Relaxed surfaces of Sc2CO (R-3m)

Miller indices refer to the conventional cell with roughly a = 3.2 Å, c = 15.7 Å. A slab's termination, or an adsorbate's site, needn't be the most stable one. Unless it was free, the lattice is the bulk crystal's, which may come from another functional.

A (10-14) slab with Sc2 beyond the crystal's formula (10 C, 10 O and 22 Sc atoms), relaxed in PBEsol:
42
Lattice="3.2077 0 0 0 12.8322 0 0 0 26.2952" pbc="T T F"
O 1.604 1.579 7.536
C 1.604 4.718 7.46
Sc 0 6.154 7.46
Sc 0 0.134 7.603
Sc 0 3.194 7.6
C 0 6.472 9.621
O 0 3.192 9.72
Sc 1.604 4.887 9.735
C 0 12.761 9.665
Sc 1.604 1.559 9.83
Sc 1.604 8.063 9.821
Sc 1.604 11.203 9.83
O 0 9.679 9.897
Sc 0 0.036 12.04
C 1.604 1.584 12.012
Sc 0 3.167 12.033
O 1.604 4.819 11.968
Sc 0 6.462 11.973
C 1.604 8.01 11.991
O 1.604 11.244 12.015
Sc 0 9.586 12.07
Sc 1.604 8.057 14.225
Sc 1.604 1.644 14.262
C 0 3.227 14.284
Sc 1.604 4.775 14.255
O 0 6.4 14.281
C 0 9.634 14.304
Sc 1.604 11.181 14.322
O 0 12.824 14.327
O 1.604 7.964 16.399
Sc 0 3.252 16.466
Sc 0 6.44 16.465
Sc 0 9.58 16.474
O 1.604 1.619 16.575
C 1.604 4.882 16.63
Sc 0 12.757 16.56
C 1.604 11.171 16.674
Sc 1.604 1.617 18.695
Sc 1.604 4.677 18.693
C 0 0.093 18.835
O 0 3.232 18.759
Sc 1.604 11.489 18.835

A (10-14) slab (6 C, 6 O and 12 Sc atoms), relaxed in PBEsol:
24
Lattice="3.2077 0 0 0 6.4161 0 0 0 26.2952" pbc="T T F"
Sc 0 3.255 7.548
C 1.604 4.77 7.509
Sc 0 6.372 7.54
O 1.604 1.614 7.552
O 0 3.202 9.717
Sc 1.604 4.851 9.724
C 0 6.41 9.743
Sc 1.604 1.555 9.768
Sc 0 0.038 11.982
C 1.604 1.604 12.015
Sc 0 3.167 12.047
O 1.604 4.807 12.008
Sc 1.604 1.644 14.249
O 0 0.004 14.287
C 0 3.208 14.28
Sc 1.604 4.773 14.313
Sc 0 3.256 16.527
O 1.604 1.609 16.578
C 1.604 4.817 16.552
Sc 0 6.376 16.571
Sc 1.604 1.557 18.747
O 0 3.197 18.743
C 0 0.041 18.786
Sc 1.604 4.855 18.755

A (10-14) slab with C2Sc4 beyond the crystal's formula (10 C, 8 O and 20 Sc atoms), relaxed in PBEsol:
38
Lattice="3.2077 0 0 0 12.8322 0 0 0 24.0269" pbc="T T F"
O 1.604 1.593 7.547
C 1.604 4.693 7.488
Sc 0 6.163 7.469
Sc 0 9.821 7.512
C 1.604 11.215 7.507
Sc 0 0.005 7.579
Sc 0 3.164 7.582
O 0 3.186 9.725
Sc 1.604 4.841 9.732
C 0 6.409 9.678
O 0 9.637 9.714
Sc 1.604 1.552 9.806
Sc 1.604 7.984 9.8
Sc 1.604 11.273 9.757
C 0 12.827 9.753
Sc 0 0.039 11.996
C 1.604 1.604 12.013
Sc 0 3.168 12.03
O 1.604 4.819 11.996
Sc 0 6.448 11.973
C 1.604 8.02 12.013
O 1.604 11.221 12.031
Sc 0 9.592 12.054
Sc 1.604 1.655 14.221
Sc 1.604 8.055 14.227
O 0 0.021 14.302
C 0 3.213 14.274
Sc 1.604 4.767 14.27
O 0 6.403 14.313
C 0 9.631 14.349
Sc 1.604 11.198 14.295
Sc 0 0.043 16.445
Sc 0 3.202 16.448
O 1.604 1.614 16.48
C 1.604 4.825 16.52
Sc 0 6.219 16.515
C 1.604 11.347 16.539
Sc 0 9.876 16.558

A (10-14) slab with Sc4 beyond the crystal's formula (8 C, 8 O and 20 Sc atoms), relaxed in PBEsol:
36
Lattice="6.4154 0 0 0 6.4161 0 0 0 24.0269" pbc="T T F"
O 1.604 1.631 7.528
C 1.604 4.76 7.471
Sc 0.105 3.221 7.601
Sc 3.103 3.221 7.601
Sc 0.097 6.386 7.561
Sc 3.111 6.386 7.561
O 0.001 3.212 9.7
O 3.207 3.212 9.7
C 3.221 6.391 9.694
C 6.402 6.391 9.694
Sc 1.604 1.551 9.801
Sc 4.812 1.568 9.813
Sc 1.604 4.855 9.786
Sc 4.812 4.87 9.817
Sc 0.008 0.044 11.999
Sc 3.2 0.044 11.999
C 1.604 1.604 12.013
C 4.812 1.604 12.013
Sc 0.008 3.163 12.027
Sc 3.2 3.163 12.027
O 1.604 4.812 12.013
O 4.812 4.812 12.013
Sc 4.812 1.64 14.214
Sc 1.604 1.657 14.226
Sc 1.604 4.769 14.241
Sc 4.812 4.754 14.21
C 3.221 3.232 14.333
C 6.402 3.232 14.333
O 0.001 6.411 14.327
O 3.207 6.411 14.327
Sc 0.105 6.402 16.426
Sc 3.103 6.402 16.426
O 1.604 1.576 16.499
Sc 0.097 3.238 16.466
Sc 3.111 3.238 16.466
C 1.604 4.864 16.556

A (10-14) slab with C2Sc4 beyond the crystal's formula (7 C, 5 O and 14 Sc atoms), relaxed in PBEsol:
26
Lattice="3.2077 0 0 0 6.4161 0 0 0 28.5635" pbc="T T F"
Sc 0 3.284 7.55
C 1.604 4.713 7.495
Sc 0 6.237 7.509
O 0 3.2 9.714
C 0 6.404 9.685
Sc 1.604 1.563 9.833
Sc 1.604 4.845 9.762
Sc 0 0.036 12.012
C 1.604 1.594 12.004
O 1.604 4.808 12.002
Sc 0 3.172 12.059
Sc 1.604 1.643 14.263
C 0 3.207 14.282
Sc 1.604 4.772 14.301
O 0 6.415 14.282
Sc 0 3.243 16.505
O 1.604 1.607 16.562
C 1.604 4.82 16.559
Sc 0 6.379 16.552
Sc 1.604 4.852 18.731
Sc 1.604 1.57 18.802
O 0 3.215 18.85
C 0 0.011 18.879
Sc 0 3.131 21.014
Sc 0 0.177 21.054
C 1.604 1.701 21.069
